Relaxed structures from a DFT study of Ta (Im-3m); in shear on (123) along [11-1]

They can include metastable forms, forms that only their symmetry keeps from distorting, and reference structures, such as a clean host or a free molecule. Many lattices were held, and may come from another functional.

The crystal (Ta), relaxed in r2SCAN with its shear strain held at 1.4% and its other strains free:
{"group": "P-1", "cell": {"a": 2.854, "b": 2.858, "c": 2.86, "alpha": 109.23, "beta": 108.98, "gamma": 109.93}, "sites": [["Ta", "1a", 0, 0, 0]]}

The crystal (Ta), relaxed in r2SCAN with its shear strain held at 3.5% and its other strains free:
{"group": "P-1", "cell": {"a": 2.846, "b": 2.854, "c": 2.859, "alpha": 108.87, "beta": 108.23, "gamma": 110.62}, "sites": [["Ta", "1a", 0, 0, 0]]}

The crystal (Ta), relaxed in r2SCAN with its shear strain held at 7% and its other strains free:
{"group": "P-1", "cell": {"a": 2.835, "b": 2.851, "c": 2.857, "alpha": 108.23, "beta": 106.97, "gamma": 111.82}, "sites": [["Ta", "1a", 0, 0, 0]]}

The crystal (Ta), relaxed in r2SCAN with its shear strain held at 10.5% and its other strains free:
{"group": "P-1", "cell": {"a": 2.828, "b": 2.851, "c": 2.855, "alpha": 107.41, "beta": 113.23, "gamma": 105.75}, "sites": [["Ta", "1a", 0, 0, 0]]}

The crystal (Ta), relaxed in r2SCAN with its shear strain held at 14% and its other strains free:
{"group": "P-1", "cell": {"a": 2.83, "b": 2.847, "c": 2.859, "alpha": 106.55, "beta": 114.83, "gamma": 104.53}, "sites": [["Ta", "1a", 0, 0, 0]]}

The crystal (Ta), relaxed in r2SCAN with its shear strain held at 17.5% and its other strains free:
{"group": "P-1", "cell": {"a": 2.826, "b": 2.837, "c": 2.863, "alpha": 106.15, "beta": 115.79, "gamma": 102.93}, "sites": [["Ta", "1a", 0, 0, 0]]}

The crystal (Ta), relaxed in r2SCAN with its shear strain held at 21% and its other strains free:
{"group": "P-1", "cell": {"a": 2.819, "b": 2.821, "c": 2.87, "alpha": 116.5, "beta": 105.93, "gamma": 101.08}, "sites": [["Ta", "1a", 0, 0, 0]]}

The crystal (Ta), relaxed in r2SCAN with its shear strain held at 24.5% and its other strains free:
{"group": "P-1", "cell": {"a": 2.786, "b": 2.824, "c": 2.887, "alpha": 117.15, "beta": 106.45, "gamma": 98.39}, "sites": [["Ta", "1a", 0, 0, 0]]}

The crystal (Ta), relaxed in r2SCAN with its shear strain held at 26.25% and its other strains free:
{"group": "P-1", "cell": {"a": 2.769, "b": 2.823, "c": 2.912, "alpha": 117.46, "beta": 108.01, "gamma": 95.94}, "sites": [["Ta", "1a", 0, 0, 0]]}

The crystal (Ta), relaxed in r2SCAN with its shear strain held at 25.38% and its other strains free:
{"group": "P-1", "cell": {"a": 2.778, "b": 2.825, "c": 2.896, "alpha": 117.34, "beta": 106.99, "gamma": 97.37}, "sites": [["Ta", "1a", 0, 0, 0]]}

The crystal (Ta), relaxed in r2SCAN with its shear strain held at 24.94% and its other strains free:
{"group": "P-1", "cell": {"a": 2.782, "b": 2.824, "c": 2.891, "alpha": 117.24, "beta": 106.72, "gamma": 97.88}, "sites": [["Ta", "1a", 0, 0, 0]]}

The crystal (Ta), relaxed in r2SCAN with its shear strain held at 22.97% and its other strains free:
{"group": "P-1", "cell": {"a": 2.802, "b": 2.821, "c": 2.877, "alpha": 116.86, "beta": 106.08, "gamma": 99.71}, "sites": [["Ta", "1a", 0, 0, 0]]}

The crystal (Ta), relaxed in r2SCAN with its shear strain held at 12.25% and its other strains free:
{"group": "P-1", "cell": {"a": 2.83, "b": 2.848, "c": 2.858, "alpha": 106.89, "beta": 114.16, "gamma": 105.19}, "sites": [["Ta", "1a", 0, 0, 0]]}

The crystal (Ta), relaxed in r2SCAN with its shear strain held at 11.37% and its other strains free:
{"group": "P-1", "cell": {"a": 2.829, "b": 2.849, "c": 2.857, "alpha": 107.12, "beta": 113.72, "gamma": 105.49}, "sites": [["Ta", "1a", 0, 0, 0]]}

The crystal (Ta), relaxed in r2SCAN with its shear strain held at 8.75% and its other strains free:
{"group": "P-1", "cell": {"a": 2.829, "b": 2.852, "c": 2.855, "alpha": 107.87, "beta": 106.35, "gamma": 112.45}, "sites": [["Ta", "1a", 0, 0, 0]]}

The crystal (Ta), relaxed in r2SCAN with its shear strain held at 9.63% and its other strains free:
{"group": "P-1", "cell": {"a": 2.828, "b": 2.853, "c": 2.853, "alpha": 107.66, "beta": 106.04, "gamma": 112.81}, "sites": [["Ta", "1a", 0, 0, 0]]}

The crystal (Ta), relaxed in PBEsol with its shear strain held at 1.4% and its other strains free:
{"group": "P-1", "cell": {"a": 2.834, "b": 2.838, "c": 2.841, "alpha": 109.23, "beta": 108.99, "gamma": 109.91}, "sites": [["Ta", "1a", 0, 0, 0]]}

The crystal (Ta), relaxed in PBEsol with its shear strain held at 3.5% and its other strains free:
{"group": "P-1", "cell": {"a": 2.825, "b": 2.833, "c": 2.841, "alpha": 108.87, "beta": 108.27, "gamma": 110.54}, "sites": [["Ta", "1a", 0, 0, 0]]}

The crystal (Ta), relaxed in PBEsol with its shear strain held at 7% and its other strains free:
{"group": "P-1", "cell": {"a": 2.812, "b": 2.83, "c": 2.837, "alpha": 108.23, "beta": 107.0, "gamma": 111.66}, "sites": [["Ta", "1a", 0, 0, 0]]}

The crystal (Ta), relaxed in PBEsol with its shear strain held at 10.5% and its other strains free:
{"group": "P-1", "cell": {"a": 2.806, "b": 2.827, "c": 2.834, "alpha": 107.41, "beta": 113.05, "gamma": 105.72}, "sites": [["Ta", "1a", 0, 0, 0]]}

The crystal (Ta), relaxed in PBEsol with its shear strain held at 14% and its other strains free:
{"group": "P-1", "cell": {"a": 2.801, "b": 2.821, "c": 2.835, "alpha": 106.66, "beta": 114.28, "gamma": 104.44}, "sites": [["Ta", "1a", 0, 0, 0]]}

The crystal (Ta), relaxed in PBEsol with its shear strain held at 17.5% and its other strains free:
{"group": "P-1", "cell": {"a": 2.795, "b": 2.812, "c": 2.836, "alpha": 106.2, "beta": 115.13, "gamma": 102.92}, "sites": [["Ta", "1a", 0, 0, 0]]}

The crystal (Ta), relaxed in PBEsol with its shear strain held at 21% and its other strains free:
{"group": "P-1", "cell": {"a": 2.791, "b": 2.796, "c": 2.841, "alpha": 105.93, "beta": 115.87, "gamma": 101.12}, "sites": [["Ta", "1a", 0, 0, 0]]}

The crystal (Ta), relaxed in PBEsol with its shear strain held at 24.5% and its other strains free:
{"group": "P-1", "cell": {"a": 2.775, "b": 2.794, "c": 2.854, "alpha": 116.66, "beta": 106.32, "gamma": 98.7}, "sites": [["Ta", "1a", 0, 0, 0]]}

The crystal (Ta), relaxed in PBEsol with its shear strain held at 26.25% and its other strains free:
{"group": "P-1", "cell": {"a": 2.765, "b": 2.794, "c": 2.871, "alpha": 117.1, "beta": 107.23, "gamma": 96.87}, "sites": [["Ta", "1a", 0, 0, 0]]}

The crystal (Ta), relaxed in PBEsol with its shear strain held at 25.38% and its other strains free:
{"group": "P-1", "cell": {"a": 2.77, "b": 2.794, "c": 2.861, "alpha": 116.89, "beta": 106.63, "gamma": 97.91}, "sites": [["Ta", "1a", 0, 0, 0]]}

The crystal (Ta), relaxed in PBEsol with its shear strain held at 23.58% and its other strains free:
{"group": "P-1", "cell": {"a": 2.781, "b": 2.793, "c": 2.85, "alpha": 116.45, "beta": 106.11, "gamma": 99.42}, "sites": [["Ta", "1a", 0, 0, 0]]}

The crystal (Ta), relaxed in RPBE with its shear strain held at 1.4% and its other strains free:
{"group": "P-1", "cell": {"a": 2.884, "b": 2.887, "c": 2.89, "alpha": 109.23, "beta": 108.99, "gamma": 109.94}, "sites": [["Ta", "1a", 0, 0, 0]]}

The crystal (Ta), relaxed in RPBE with its shear strain held at 3.5% and its other strains free:
{"group": "P-1", "cell": {"a": 2.876, "b": 2.884, "c": 2.89, "alpha": 108.87, "beta": 108.25, "gamma": 110.64}, "sites": [["Ta", "1a", 0, 0, 0]]}

The crystal (Ta), relaxed in RPBE with its shear strain held at 7% and its other strains free:
{"group": "P-1", "cell": {"a": 2.866, "b": 2.881, "c": 2.887, "alpha": 108.23, "beta": 106.97, "gamma": 111.87}, "sites": [["Ta", "1a", 0, 0, 0]]}

The crystal (Ta), relaxed in RPBE with its shear strain held at 10.5% and its other strains free:
{"group": "P-1", "cell": {"a": 2.859, "b": 2.882, "c": 2.884, "alpha": 107.43, "beta": 113.27, "gamma": 105.75}, "sites": [["Ta", "1a", 0, 0, 0]]}

The crystal (Ta), relaxed in RPBE with its shear strain held at 14% and its other strains free:
{"group": "P-1", "cell": {"a": 2.86, "b": 2.878, "c": 2.887, "alpha": 106.61, "beta": 114.79, "gamma": 104.51}, "sites": [["Ta", "1a", 0, 0, 0]]}

The crystal (Ta), relaxed in RPBE with its shear strain held at 17.5% and its other strains free:
{"group": "P-1", "cell": {"a": 2.856, "b": 2.87, "c": 2.89, "alpha": 106.19, "beta": 115.78, "gamma": 102.96}, "sites": [["Ta", "1a", 0, 0, 0]]}

The crystal (Ta), relaxed in RPBE with its shear strain held at 21% and its other strains free:
{"group": "P-1", "cell": {"a": 2.851, "b": 2.856, "c": 2.896, "alpha": 105.98, "beta": 116.54, "gamma": 101.15}, "sites": [["Ta", "1a", 0, 0, 0]]}

The crystal (Ta), relaxed in RPBE with its shear strain held at 24.5% and its other strains free:
{"group": "P-1", "cell": {"a": 2.832, "b": 2.852, "c": 2.91, "alpha": 117.2, "beta": 106.48, "gamma": 98.61}, "sites": [["Ta", "1a", 0, 0, 0]]}

The crystal (Ta), relaxed in RPBE with its shear strain held at 26.25% and its other strains free:
{"group": "P-1", "cell": {"a": 2.817, "b": 2.852, "c": 2.927, "alpha": 117.51, "beta": 107.56, "gamma": 96.6}, "sites": [["Ta", "1a", 0, 0, 0]]}

The crystal (Ta), relaxed in RPBE with its shear strain held at 25.38% and its other strains free:
{"group": "P-1", "cell": {"a": 2.824, "b": 2.852, "c": 2.916, "alpha": 117.36, "beta": 106.86, "gamma": 97.74}, "sites": [["Ta", "1a", 0, 0, 0]]}

The crystal (Ta), relaxed in RPBE with its shear strain held at 23.41% and its other strains free:
{"group": "P-1", "cell": {"a": 2.841, "b": 2.851, "c": 2.904, "alpha": 117.01, "beta": 106.23, "gamma": 99.51}, "sites": [["Ta", "1a", 0, 0, 0]]}

The crystal (Ta), relaxed in RPBE with its shear strain held at 12.25% and its other strains free:
{"group": "P-1", "cell": {"a": 2.861, "b": 2.88, "c": 2.886, "alpha": 106.94, "beta": 114.12, "gamma": 105.19}, "sites": [["Ta", "1a", 0, 0, 0]]}

The crystal (Ta), relaxed in RPBE with its shear strain held at 11.37% and its other strains free:
{"group": "P-1", "cell": {"a": 2.86, "b": 2.881, "c": 2.885, "alpha": 107.16, "beta": 113.71, "gamma": 105.49}, "sites": [["Ta", "1a", 0, 0, 0]]}

The crystal (Ta), relaxed in RPBE with its shear strain held at 8.75% and its other strains free:
{"group": "P-1", "cell": {"a": 2.86, "b": 2.882, "c": 2.885, "alpha": 107.87, "beta": 106.34, "gamma": 112.51}, "sites": [["Ta", "1a", 0, 0, 0]]}
